Relaxed structures: R-3 Pd20Te7(11-20) on P63/mmc Hf(10-10)

2 cells of Pd20Te7(11-20) on 9 of Hf(10-10), with [0001] along [1-21-1]; the film is strained by −2.5% and −4.5% in the plane and +5.3% along its normal. The learned potential PET-MAD placed the film on the substrate, for up to three pairs of terminations. DFT then relaxed up to 6 Å on each side of the interface, with the rest of the substrate held and the rest of the film rigid, and the same atoms of each slab alone.

The interface (90 Hf, 80 Pd and 28 Te atoms), relaxed in r2SCAN+rVV10:
198
Lattice="9.5482 5.022 0 -9.5482 10.0441 0 0 0 38.4" pbc="T T F"
Hf -3.2 3.772 6.622
Hf -0.017 3.772 6.622
Hf 3.165 3.771 6.622
Hf 6.348 3.772 6.622
Hf -6.383 8.793 6.622
Hf -3.2 8.793 6.622
Hf -0.017 8.793 6.622
Hf 3.165 8.793 6.622
Hf -0.017 13.816 6.622
Hf 1.576 1.257 7.512
Hf -4.789 6.279 7.512
Hf -1.606 6.279 7.512
Hf 1.576 6.279 7.512
Hf 4.759 6.279 7.512
Hf 7.942 6.279 7.512
Hf -4.789 11.301 7.512
Hf -1.607 11.301 7.512
Hf 1.576 11.301 7.512
Hf -1.601 3.771 9.292
Hf 1.582 3.771 9.292
Hf 4.765 3.771 9.292
Hf -7.966 8.793 9.292
Hf -4.783 8.793 9.292
Hf -1.601 8.793 9.292
Hf 1.582 8.793 9.292
Hf 4.765 8.793 9.292
Hf -1.601 13.815 9.292
Hf -0.008 1.257 10.236
Hf -3.191 6.279 10.236
Hf -0.008 6.279 10.236
Hf 3.175 6.279 10.236
Hf 6.357 6.279 10.236
Hf -6.374 11.301 10.236
Hf -3.191 11.301 10.236
Hf -0.008 11.301 10.236
Hf 3.175 11.301 10.236
Hf -3.183 3.767 12.063
Hf 0 3.767 12.063
Hf 3.183 3.767 12.063
Hf 6.365 3.767 12.063
Hf -6.365 8.789 12.063
Hf -3.183 8.789 12.063
Hf 0 8.789 12.063
Hf 3.183 8.789 12.063
Hf 0 13.811 12.063
Hf 1.591 1.256 12.982
Hf -4.774 6.277 12.982
Hf -1.591 6.277 12.982
Hf 1.591 6.277 12.982
Hf 4.774 6.277 12.982
Hf 7.957 6.277 12.982
Hf -4.774 11.3 12.982
Hf -1.591 11.3 12.982
Hf 1.591 11.3 12.982
Hf 4.77 8.8 14.743
Hf 4.771 3.736 14.811
Hf -1.576 3.762 14.822
Hf 1.612 3.773 14.837
Hf -7.945 8.798 14.772
Hf -4.765 8.788 14.819
Hf -1.587 8.792 14.811
Hf 1.565 8.761 14.76
Hf -1.598 13.816 14.837
Hf 6.296 6.261 15.748
Hf 3.156 11.297 15.725
Hf 0.053 1.288 15.764
Hf -3.142 6.347 15.775
Hf 3.183 6.271 15.818
Hf -6.361 11.305 15.827
Hf 0.024 11.277 15.76
Hf 0.019 6.218 15.881
Hf -3.178 11.287 15.873
Hf -3.218 3.814 17.308
Hf 3.121 8.789 17.352
Hf 0.047 13.781 17.392
Hf 3.221 3.816 17.54
Hf -6.332 8.762 17.472
Hf -0.022 8.752 17.462
Hf 6.331 3.796 17.599
Hf -3.176 8.836 17.712
Hf 0.07 3.714 17.766
Hf 7.968 6.254 18.273
Hf -4.727 6.293 18.401
Hf 1.583 11.248 18.553
Hf -1.558 11.325 18.567
Hf 1.599 1.076 18.661
Hf -1.598 6.212 18.694
Hf 4.839 6.492 18.658
Hf -4.786 11.369 18.67
Hf 1.606 6.303 18.77
Pd -2.236 3.609 19.645
Pd 4.418 9 19.626
Pd -8.078 8.588 19.718
Pd 1.713 8.835 19.675
Pd -1.24 13.823 19.668
Pd 2.186 3.364 19.928
Pd -0.977 8.825 19.902
Pd -5.506 9.173 19.964
Te 4.835 3.819 20.228
Pd -0.211 1.999 20.398
Pd -3.311 7.512 20.373
Pd 0.05 4.816 20.458
Pd 6.708 5.751 20.565
Pd -0.104 11.528 20.838
Pd 3.186 5.891 20.851
Te -3.113 10.254 20.931
Te -5.902 6.494 21.038
Pd -7.43 10.795 21.334
Pd 0.711 7.166 21.619
Te 5.794 7.93 21.672
Pd -5.024 11.79 21.948
Te -1.63 6.103 22.071
Pd 3.159 8.468 22.072
Te -1.182 13.804 22.346
Te 0.678 9.751 22.683
Te 0.612 2.361 22.934
Pd 5.651 4.229 22.857
Pd -4.006 6.86 22.985
Pd -1.805 8.688 22.984
Pd 7.642 6.284 23.143
Pd -2.264 11.515 23.186
Pd 2.855 3.6 23.299
Pd 2.881 10.922 23.544
Pd -2.353 3.985 23.636
Te 2.505 6.215 23.626
Te -6.893 8.798 23.596
Pd -4.394 9.683 23.652
Pd 0.276 4.85 23.86
Pd 4.988 6.955 23.878
Pd 0.421 12.267 23.903
Pd -9.148 10.102 24.188
Pd 0.421 7.78 24.48
Te -4.362 12.347 24.719
Pd -1.95 6.391 24.941
Pd -6.654 11.181 24.856
Te -4.398 5.008 24.962
Pd 3.023 8.58 25.044
Pd -2.042 13.811 25
Pd -0.753 10.198 25.308
Pd -0.63 2.561 25.387
Pd 4.311 4.725 25.388
Pd -5.294 7.458 25.367
Te 6.694 6.267 25.681
Te -2.854 8.778 25.681
Pd 1.911 3.586 26.135
Pd 1.911 11.119 26.135
Pd 1.996 6.342 26.309
Pd -7.552 8.853 26.309
Te -0.421 5.085 26.662
Te -0.421 12.618 26.662
Pd -2.817 3.966 26.99
Pd -2.817 11.499 26.99
Pd 4.654 7.078 27.088
Pd -4.894 9.589 27.088
Pd 8.772 5.204 27.221
Pd -0.776 7.715 27.221
Te 1.584 1.263 27.275
Te 1.584 8.796 27.275
Pd 4.149 2.282 27.403
Pd 6.139 4.295 27.437
Pd -3.409 6.806 27.437
Pd 4.149 9.815 27.403
Pd -0.424 2.952 28.163
Te 3.585 4.91 28.228
Te -5.963 7.421 28.228
Pd -0.424 10.485 28.163
Pd 1.02 5.586 28.791
Pd 1.02 13.119 28.791
Pd 6.863 6.558 28.869
Pd -2.685 9.069 28.869
Pd 2.929 7.636 29.161
Pd -6.619 10.147 29.161
Pd 2.048 2.946 29.283
Pd -1.662 5.776 29.283
Pd 2.048 10.479 29.283
Pd -1.663 13.309 29.283
Te -3.664 4.056 29.592
Te -3.664 11.589 29.592
Pd 0.3 0.776 29.947
Pd 0.3 8.309 29.947
Pd 5.381 4.235 30.122
Pd -4.167 6.746 30.122
Pd -1.358 3.208 30.684
Pd -1.358 10.741 30.684
Pd 2.911 5.015 30.939
Pd 4.965 6.924 30.878
Pd -6.637 7.526 30.939
Pd -4.583 9.435 30.878
Pd 3.816 2.108 31.081
Te 7.56 5.329 31.103
Te -1.988 7.84 31.103
Pd 3.816 9.641 31.081
Pd 0.175 5.836 31.341
Pd 0.175 13.37 31.341
Te 1.024 3.365 31.71
Te 1.024 10.898 31.71
Te 2.383 7.417 31.785
Te -7.165 9.928 31.785

The strained slab of R-3 Pd20Te7(11-20) alone (80 Pd and 28 Te atoms), relaxed in r2SCAN+rVV10:
108
Lattice="9.5482 5.022 0 -9.5482 10.0441 0 0 0 25.6" pbc="T T F"
Te 4.314 3.65 6.759
Te -5.234 6.161 6.759
Pd -2.884 4.884 7.112
Pd -2.884 12.417 7.112
Pd 6.565 5.084 7.469
Pd -2.983 7.595 7.469
Pd 2.022 3.022 7.876
Pd 2.022 10.555 7.876
Pd -0.194 0.703 8.031
Pd -0.194 8.236 8.031
Pd -0.756 3.442 8.142
Te 6.18 7.508 8.132
Te -3.368 10.019 8.132
Pd -0.756 10.975 8.142
Pd 1.165 5.583 8.467
Pd 3.969 5.611 8.459
Pd -5.579 8.122 8.459
Pd 1.164 13.116 8.467
Pd 4.56 9.489 8.788
Pd -4.989 12 8.788
Te -1.327 6.054 8.851
Te -1.327 13.587 8.851
Pd 2.359 8.059 9.162
Pd -7.189 10.57 9.162
Te 0.602 2.303 10.036
Pd 5.77 4.154 9.993
Pd -3.778 6.665 9.993
Te 0.602 9.836 10.036
Pd 7.597 6.281 10.188
Pd -1.951 8.792 10.188
Pd -2.352 4.072 10.382
Pd -2.352 11.605 10.382
Pd 2.932 3.435 10.487
Pd 2.932 10.968 10.487
Pd 4.994 7.244 10.573
Pd -4.554 9.755 10.573
Te 2.637 6.071 10.742
Te -6.911 8.582 10.742
Pd 0.322 4.785 11.082
Pd 0.322 12.318 11.082
Pd 0.342 7.587 11.355
Pd -9.206 10.098 11.355
Te -4.375 4.835 11.877
Te -4.375 12.368 11.877
Pd 2.945 8.588 12.042
Pd -6.603 11.1 12.042
Pd -2.018 6.308 12.071
Pd -2.018 13.841 12.071
Pd -0.699 2.569 12.438
Pd 4.379 4.846 12.367
Pd -5.169 7.357 12.367
Pd -0.699 10.102 12.438
Te 6.677 6.267 12.728
Te -2.871 8.778 12.728
Pd 1.894 3.586 13.181
Pd 1.894 11.119 13.181
Pd 1.979 6.342 13.356
Pd -7.569 8.853 13.356
Te -0.438 5.085 13.708
Te -0.438 12.618 13.708
Pd -2.834 3.966 14.036
Pd -2.834 11.499 14.036
Pd 4.637 7.079 14.135
Pd -4.911 9.589 14.135
Te 1.567 1.263 14.322
Pd 8.755 5.204 14.267
Pd -0.793 7.715 14.267
Te 1.567 8.796 14.322
Pd 4.132 2.282 14.449
Pd 4.132 9.815 14.449
Pd 6.122 4.295 14.483
Pd -3.426 6.806 14.483
Pd -0.441 2.952 15.209
Pd -0.441 10.486 15.209
Te 3.568 4.91 15.275
Te -5.98 7.421 15.275
Pd 1.003 5.586 15.838
Pd 1.003 13.119 15.838
Pd 6.846 6.558 15.915
Pd -2.702 9.069 15.915
Pd 2.912 7.636 16.208
Pd -6.636 10.147 16.208
Pd 2.031 2.946 16.329
Pd -1.68 5.776 16.329
Pd 2.031 10.479 16.329
Pd -1.68 13.309 16.329
Te -3.681 4.056 16.639
Te -3.681 11.589 16.639
Pd 0.283 0.776 16.993
Pd 0.283 8.309 16.993
Pd 5.364 4.235 17.168
Pd -4.184 6.746 17.168
Pd -1.375 3.208 17.731
Pd -1.375 10.741 17.731
Pd 4.948 6.924 17.925
Pd -4.6 9.435 17.925
Pd 2.894 5.015 17.985
Pd -6.654 7.526 17.985
Pd 3.799 2.108 18.127
Te 7.543 5.329 18.149
Te -2.005 7.84 18.149
Pd 3.799 9.641 18.127
Pd 0.158 5.837 18.387
Pd 0.158 13.37 18.387
Te 1.007 3.365 18.756
Te 2.366 7.417 18.831
Te -7.182 9.928 18.831
Te 1.007 10.898 18.756

The interface (90 Hf, 80 Pd and 28 Te atoms), relaxed in r2SCAN+rVV10:
198
Lattice="9.5482 5.022 0 -9.5482 10.0441 0 0 0 38.4" pbc="T T F"
Hf -3.2 3.772 6.653
Hf -0.017 3.772 6.653
Hf 3.165 3.771 6.653
Hf 6.348 3.772 6.653
Hf -6.383 8.793 6.653
Hf -3.2 8.793 6.653
Hf -0.017 8.793 6.653
Hf 3.165 8.793 6.653
Hf -0.017 13.816 6.653
Hf 1.576 1.257 7.543
Hf -4.789 6.279 7.543
Hf -1.606 6.279 7.543
Hf 1.576 6.279 7.543
Hf 4.759 6.279 7.543
Hf 7.942 6.279 7.543
Hf -4.789 11.301 7.543
Hf -1.607 11.301 7.543
Hf 1.576 11.301 7.543
Hf -1.601 3.771 9.322
Hf 1.582 3.771 9.322
Hf 4.765 3.771 9.322
Hf -7.966 8.793 9.322
Hf -4.783 8.793 9.322
Hf -1.601 8.793 9.322
Hf 1.582 8.793 9.322
Hf 4.765 8.793 9.322
Hf -1.601 13.815 9.322
Hf -0.008 1.257 10.267
Hf -3.191 6.279 10.267
Hf -0.008 6.279 10.267
Hf 3.175 6.279 10.267
Hf 6.357 6.279 10.267
Hf -6.374 11.301 10.267
Hf -3.191 11.301 10.267
Hf -0.008 11.301 10.267
Hf 3.175 11.301 10.267
Hf -3.183 3.767 12.094
Hf 0 3.767 12.094
Hf 3.183 3.767 12.094
Hf 6.365 3.767 12.094
Hf -6.365 8.789 12.094
Hf -3.183 8.789 12.094
Hf 0 8.789 12.094
Hf 3.183 8.789 12.094
Hf 0 13.811 12.094
Hf 1.591 1.256 13.013
Hf -4.774 6.277 13.013
Hf -1.591 6.277 13.013
Hf 1.591 6.277 13.013
Hf 4.774 6.277 13.013
Hf 7.957 6.277 13.013
Hf -4.774 11.3 13.013
Hf -1.591 11.3 13.013
Hf 1.591 11.3 13.013
Hf -1.606 3.772 14.832
Hf 1.582 3.756 14.809
Hf 4.772 3.759 14.826
Hf -7.957 8.779 14.84
Hf -1.622 8.791 14.8
Hf 1.586 8.8 14.807
Hf -1.613 13.805 14.81
Hf -4.762 8.787 14.855
Hf 4.78 8.798 14.87
Hf 3.161 6.264 15.725
Hf 0.001 1.26 15.8
Hf -0.04 6.28 15.816
Hf 6.405 6.299 15.846
Hf -3.191 11.314 15.84
Hf -0.008 11.3 15.767
Hf -3.172 6.241 15.942
Hf -6.38 11.221 15.88
Hf 3.189 11.353 15.882
Hf 3.162 3.729 17.42
Hf -0.061 8.786 17.43
Hf 3.138 8.764 17.418
Hf -0.02 13.826 17.434
Hf -0.012 3.768 17.462
Hf 6.342 3.761 17.515
Hf -3.189 8.787 17.49
Hf -3.132 3.738 17.748
Hf -6.422 8.748 17.857
Hf 4.72 6.254 18.396
Hf 1.628 6.283 18.47
Hf 1.534 11.21 18.545
Hf -1.51 11.372 18.504
Hf 1.579 1.314 18.695
Hf 7.968 6.116 18.663
Hf -4.783 11.288 18.686
Hf -4.897 6.087 18.766
Hf -1.589 6.323 18.841
Pd 4.47 3.631 19.715
Pd 1.709 3.931 19.677
Pd 1.43 8.639 19.689
Pd -1.066 3.72 19.839
Pd 4.191 8.615 19.797
Pd -1.361 8.932 19.797
Pd 0.671 13.759 19.842
Te -4.121 8.582 20.179
Pd -6.58 7.343 20.478
Pd -6.497 10.031 20.498
Te 6.004 5.69 20.808
Pd 3.131 6.225 20.788
Pd 0.251 6.073 20.87
Te -3.222 4.738 20.967
Pd 0.403 11.056 20.962
Te -1.941 12.304 21.181
Te 0.148 1.742 21.267
Pd -4.354 11.503 21.425
Pd 8.294 4.687 21.632
Pd 2.608 2.356 21.711
Pd -2.24 7.053 21.808
Pd 2.864 9.966 21.772
Te 0.08 8.438 22.054
Pd 4.514 4.154 22.41
Pd -1.653 3.007 22.587
Pd -1.845 10.143 22.66
Pd -4.309 8.983 22.787
Pd -8.271 9.872 22.827
Te 1.894 4.739 22.951
Te 1.992 12.333 23.039
Pd 5.616 6.697 23.147
Pd -0.736 5.352 23.567
Te 3.678 8.358 23.633
Pd -0.632 12.74 23.579
Te -5.942 10.854 23.738
Pd 0.876 2.42 24.02
Pd 1.317 7.162 23.993
Pd 0.884 10.043 24.024
Pd -3.51 11.882 24.156
Pd -3.484 4.305 24.262
Pd 8.389 5.536 24.324
Te -3.693 6.992 24.409
Pd -1.301 8.067 24.475
Te 5.945 4.508 24.608
Pd 3.521 3.231 24.826
Pd 3.535 10.736 24.762
Pd -6.148 8.535 24.995
Pd 3.572 6.028 25.061
Te -1.218 3.269 25.394
Te -1.29 10.782 25.459
Pd -3.526 9.431 25.657
Pd 1.047 4.727 25.777
Pd 6.2 6.912 25.839
Pd 1.047 12.26 25.777
Pd -2.015 5.716 26.181
Pd 2.435 8.543 26.232
Pd -7.113 11.054 26.232
Pd -2.016 13.249 26.181
Te 0.277 7.176 26.466
Te 0.277 14.71 26.466
Pd 5.076 9.498 26.865
Pd -4.472 12.009 26.865
Pd 5.097 4.72 27.156
Pd -4.451 7.231 27.156
Te 2.752 3.496 27.377
Te 2.752 11.029 27.377
Pd 0.354 2.469 27.488
Pd 0.354 10.002 27.488
Pd 7.725 5.497 27.845
Pd -1.823 8.008 27.845
Pd 2.436 6.099 27.852
Pd -7.112 8.61 27.852
Pd -2.208 3.232 28.076
Te 4.761 7.199 28.054
Te -4.787 9.71 28.054
Pd -2.208 10.765 28.076
Pd -0.196 5.194 28.457
Pd -0.196 12.727 28.457
Te -2.919 5.738 29.013
Pd 3.032 9.037 28.97
Pd -6.516 11.547 28.97
Te -2.919 13.271 29.013
Pd 0.611 7.795 29.15
Pd -8.937 10.307 29.15
Pd 3.395 4.237 29.901
Pd 5.743 5.694 29.915
Pd -6.153 6.748 29.901
Pd -3.805 8.205 29.915
Pd 0.97 3.046 30.23
Pd 0.97 10.579 30.23
Pd 5.533 8.457 30.295
Pd -4.015 10.968 30.295
Te -1.367 1.878 30.373
Te -1.367 9.411 30.373
Pd 3.244 6.863 30.656
Pd -6.304 9.374 30.656
Te 0.931 5.669 30.917
Te 0.931 13.202 30.917
Pd -1.482 4.332 30.964
Pd 8.104 4.442 30.958
Pd -1.445 6.953 30.958
Pd -1.482 11.866 30.964
Pd 5.594 3.397 31.443
Pd -3.954 5.908 31.443
Te 3.327 1.975 31.585
Te 3.327 9.508 31.585
Pd 1.003 0.708 31.774
Pd 1.003 8.241 31.774

The strained slab of R-3 Pd20Te7(11-20) alone (80 Pd and 28 Te atoms), relaxed in r2SCAN+rVV10:
108
Lattice="9.5482 5.022 0 -9.5482 10.0441 0 0 0 25.6" pbc="T T F"
Te -1.89 4.596 7.024
Te -1.89 12.129 7.024
Pd 2.686 4.337 7.125
Te 5.109 5.518 7.122
Te -4.439 8.029 7.122
Pd 2.686 11.87 7.125
Pd 7.299 6.967 7.34
Pd -2.249 9.478 7.34
Pd 0.249 3.349 7.847
Pd 0.248 10.883 7.848
Pd 0.367 6.038 7.893
Pd 0.367 13.572 7.893
Pd 5.452 8.919 8.317
Pd -4.096 11.43 8.317
Pd 3.116 6.762 8.373
Pd -6.433 9.273 8.373
Pd 7.227 4.243 8.507
Pd -2.321 6.754 8.508
Te -0.08 0.9 8.648
Te -0.081 8.433 8.648
Pd 2.505 1.915 8.685
Pd 2.505 9.448 8.685
Pd 4.51 3.862 9.148
Pd -5.038 6.373 9.148
Pd 5.631 6.451 9.648
Pd -3.918 8.962 9.648
Te 1.891 4.59 9.652
Te 1.891 12.124 9.652
Pd -1.638 2.834 9.821
Pd -1.638 10.367 9.822
Pd -0.693 5.318 10.428
Pd -0.693 12.851 10.427
Te 3.855 8.253 10.546
Te -5.693 10.764 10.546
Pd 1.367 7.174 10.659
Pd -8.182 9.685 10.659
Pd 0.909 2.407 10.98
Pd -3.454 4.49 10.972
Pd 0.909 9.94 10.98
Pd -3.454 12.023 10.972
Pd 8.286 5.43 11.147
Pd -1.262 7.941 11.147
Te 5.846 4.542 11.384
Te -3.702 7.053 11.384
Pd 3.509 3.16 11.654
Pd 3.509 10.694 11.654
Pd 3.559 5.995 11.919
Pd -5.989 8.507 11.919
Te -1.202 3.305 12.326
Te -1.202 10.838 12.326
Pd 6.158 6.988 12.527
Pd -3.39 9.499 12.527
Pd 1.059 4.733 12.609
Pd 1.059 12.266 12.609
Pd -2.003 5.722 13.013
Pd -2.003 13.255 13.013
Pd 2.447 8.55 13.063
Pd -7.101 11.06 13.063
Te 0.289 7.183 13.298
Te 0.289 14.716 13.298
Pd 5.088 9.505 13.697
Pd -4.46 12.016 13.697
Pd 5.109 4.727 13.988
Pd -4.439 7.238 13.988
Te 2.764 3.502 14.208
Te 2.764 11.035 14.208
Pd 0.366 2.476 14.319
Pd 0.366 10.009 14.319
Pd 7.737 5.504 14.677
Pd 2.448 6.106 14.684
Pd -1.811 8.015 14.677
Pd -7.1 8.617 14.684
Pd -2.196 3.239 14.907
Te 4.773 7.205 14.885
Te -4.775 9.716 14.885
Pd -2.196 10.772 14.907
Pd -0.184 5.201 15.289
Pd -0.184 12.734 15.289
Te -2.907 5.745 15.845
Pd 3.044 9.043 15.802
Pd -6.504 11.554 15.802
Te -2.907 13.278 15.845
Pd 0.623 7.802 15.981
Pd -8.925 10.313 15.981
Pd 3.407 4.243 16.733
Pd 5.755 5.7 16.747
Pd -6.141 6.754 16.733
Pd -3.793 8.211 16.747
Pd 0.982 3.052 17.062
Pd 5.545 8.463 17.127
Pd 0.982 10.585 17.062
Pd -4.003 10.974 17.127
Te -1.355 1.884 17.205
Te -1.355 9.417 17.205
Pd 3.256 6.869 17.488
Pd -6.292 9.38 17.488
Te 0.943 5.675 17.749
Te 0.943 13.208 17.749
Pd -1.47 4.339 17.796
Pd 8.116 4.449 17.789
Pd -1.433 6.96 17.789
Pd -1.47 11.872 17.796
Pd 5.606 3.404 18.274
Pd -3.942 5.915 18.274
Te 3.339 1.981 18.417
Te 3.339 9.514 18.417
Pd 1.015 0.714 18.605
Pd 1.015 8.247 18.605

The interface (90 Hf, 80 Pd and 28 Te atoms), relaxed in r2SCAN+rVV10:
198
Lattice="9.5482 5.022 0 -9.5482 10.0441 0 0 0 40.32" pbc="T T F"
Hf -3.2 3.772 7.437
Hf -0.017 3.772 7.437
Hf 3.165 3.771 7.437
Hf 6.348 3.772 7.437
Hf -6.383 8.793 7.437
Hf -3.2 8.793 7.437
Hf -0.017 8.793 7.437
Hf 3.165 8.793 7.437
Hf -0.017 13.816 7.437
Hf 1.576 1.257 8.328
Hf -4.789 6.279 8.328
Hf -1.606 6.279 8.328
Hf 1.576 6.279 8.328
Hf 4.759 6.279 8.328
Hf 7.942 6.279 8.328
Hf -4.789 11.301 8.328
Hf -1.607 11.301 8.328
Hf 1.576 11.301 8.328
Hf -1.601 3.771 10.107
Hf 1.582 3.771 10.107
Hf 4.765 3.771 10.107
Hf -7.966 8.793 10.107
Hf -4.783 8.793 10.107
Hf -1.601 8.793 10.107
Hf 1.582 8.793 10.107
Hf 4.765 8.793 10.107
Hf -1.601 13.815 10.107
Hf -0.008 1.257 11.051
Hf -3.191 6.279 11.051
Hf -0.008 6.279 11.051
Hf 3.175 6.279 11.051
Hf 6.357 6.279 11.051
Hf -6.374 11.301 11.051
Hf -3.191 11.301 11.051
Hf -0.008 11.301 11.051
Hf 3.175 11.301 11.051
Hf -3.183 3.767 12.878
Hf 0 3.767 12.878
Hf 3.183 3.767 12.878
Hf 6.365 3.767 12.878
Hf -6.365 8.789 12.878
Hf -3.183 8.789 12.878
Hf 0 8.789 12.878
Hf 3.183 8.789 12.878
Hf 0 13.811 12.878
Hf 1.591 1.256 13.797
Hf -4.774 6.277 13.797
Hf -1.591 6.277 13.797
Hf 1.591 6.277 13.797
Hf 4.774 6.277 13.797
Hf 7.957 6.277 13.797
Hf -4.774 11.3 13.797
Hf -1.591 11.3 13.797
Hf 1.591 11.3 13.797
Hf -1.595 3.74 15.554
Hf 1.586 3.759 15.632
Hf 4.727 3.774 15.623
Hf -4.751 8.789 15.619
Hf -1.578 8.793 15.58
Hf 1.605 8.803 15.648
Hf 4.77 8.805 15.606
Hf -1.623 13.803 15.628
Hf -7.949 8.771 15.685
Hf -0.029 1.208 16.527
Hf 6.31 6.266 16.516
Hf -3.101 6.278 16.622
Hf -0.037 6.252 16.567
Hf 3.155 6.313 16.644
Hf -6.325 11.344 16.625
Hf -3.2 11.279 16.633
Hf -0.066 11.301 16.612
Hf 3.253 11.329 16.623
Hf -0.084 3.72 18.213
Hf -3.172 3.765 18.169
Hf 0.031 8.733 18.196
Hf 6.267 3.709 18.265
Hf -3.036 8.773 18.273
Hf -6.279 8.913 18.322
Hf 3.08 3.801 18.421
Hf -0.087 13.765 18.431
Hf 3.28 8.912 18.465
Hf 7.83 6.139 19.145
Hf 1.434 1.269 19.238
Hf 1.651 11.491 19.197
Hf 4.77 6.295 19.314
Hf 1.677 6.391 19.359
Hf -4.705 6.556 19.398
Hf -1.474 11.103 19.561
Hf -4.764 11.308 19.613
Hf -1.533 5.947 19.898
Pd -1.608 3.191 20.597
Pd 0.957 4.161 20.552
Pd -1.438 8.451 20.613
Pd -2.146 13.604 20.563
Pd 4.767 3.874 20.716
Pd -4.105 8.984 20.76
Te 1.278 9.018 20.789
Te 5.41 9.006 20.825
Pd -0.15 0.22 21.037
Te -6.67 8.319 21.221
Pd 0.275 12.608 21.181
Pd 3.299 10.622 21.336
Te 2.741 2.252 21.526
Pd 6.381 6.021 21.52
Te 3.405 6.009 21.972
Pd -3.614 6.399 22.012
Pd 0.729 6.639 21.951
Te -2.751 11.479 22.277
Pd -1.209 4.922 22.542
Pd -0.467 10.3 22.512
Pd 0.238 2.496 22.618
Pd -7.822 10.062 22.99
Pd 4.404 8.271 23.051
Pd -5.13 11.05 23.061
Pd 6.321 3.782 23.317
Te -1.53 7.481 23.312
Pd -5.132 8.351 23.415
Pd 1.707 8.887 23.447
Pd -2.411 2.618 23.612
Pd 3.493 3.772 23.599
Te 8.468 5.336 23.559
Pd 3.707 10.813 23.937
Pd -2.802 9.596 24.219
Pd 5.032 6.019 24.433
Te 1.114 11.631 24.397
Te 0.96 4.195 24.549
Pd -1.58 12.107 24.955
Pd 0.467 6.795 25.078
Pd -1.592 4.76 25.2
Te -6.529 10.129 25.261
Te 3.023 7.718 25.357
Pd 0.427 14.098 25.392
Pd -0.004 1.883 25.522
Pd -0.068 9.511 25.482
Pd 5.332 8.856 25.645
Pd -4.29 11.357 25.732
Pd 7.371 4.946 25.926
Te 4.943 3.925 25.989
Te -4.5 6.539 25.997
Pd -2.071 7.559 25.973
Pd 2.648 2.579 26.162
Pd 2.613 10.168 26.346
Pd 2.665 5.397 26.479
Pd -6.823 7.888 26.506
Te -2.084 2.737 26.986
Te -2.084 10.27 26.986
Pd 5.309 6.389 27.236
Pd -4.239 8.9 27.236
Pd 0.205 4.198 27.267
Pd 0.205 11.731 27.267
Pd -2.894 5.206 27.636
Pd -2.894 12.739 27.636
Pd 1.668 7.964 27.684
Pd -7.88 10.475 27.684
Te -0.558 6.678 27.925
Te -0.558 14.211 27.925
Pd 4.241 8.964 28.361
Pd -5.307 11.475 28.361
Pd 4.317 4.201 28.67
Pd -5.232 6.712 28.67
Te 1.936 2.956 28.91
Te 1.936 10.489 28.91
Pd -0.422 1.745 29.097
Pd -0.422 9.278 29.097
Pd 1.637 5.566 29.24
Pd 1.637 13.099 29.24
Pd 6.977 4.928 29.387
Pd -2.571 7.439 29.387
Pd 6.553 7.792 29.51
Pd -2.995 10.303 29.51
Te 3.978 6.71 29.642
Te -5.57 9.222 29.642
Pd -1.163 4.904 29.778
Pd -1.162 12.437 29.778
Pd 2.268 8.563 30.543
Pd -7.28 11.074 30.543
Te -3.71 5.503 30.916
Te -3.711 13.036 30.916
Pd 0.098 7.14 30.956
Pd 0.098 14.673 30.956
Pd 0.59 3.321 31.239
Pd 0.59 10.854 31.239
Pd 3.352 3.5 31.296
Pd 3.352 11.033 31.296
Pd 5.367 5.622 31.57
Te 7.948 6.55 31.594
Pd -4.182 8.133 31.57
Te -1.6 9.061 31.594
Pd 4.746 8.313 31.689
Pd -4.802 10.824 31.689
Pd 2.594 6.087 31.828
Pd -6.954 8.598 31.828
Pd -2.008 3.948 32.23
Pd -2.008 11.481 32.23
Pd 7.508 4.131 32.556
Pd -2.04 6.642 32.556
Te 0.301 5.329 32.897
Te 0.301 12.862 32.897
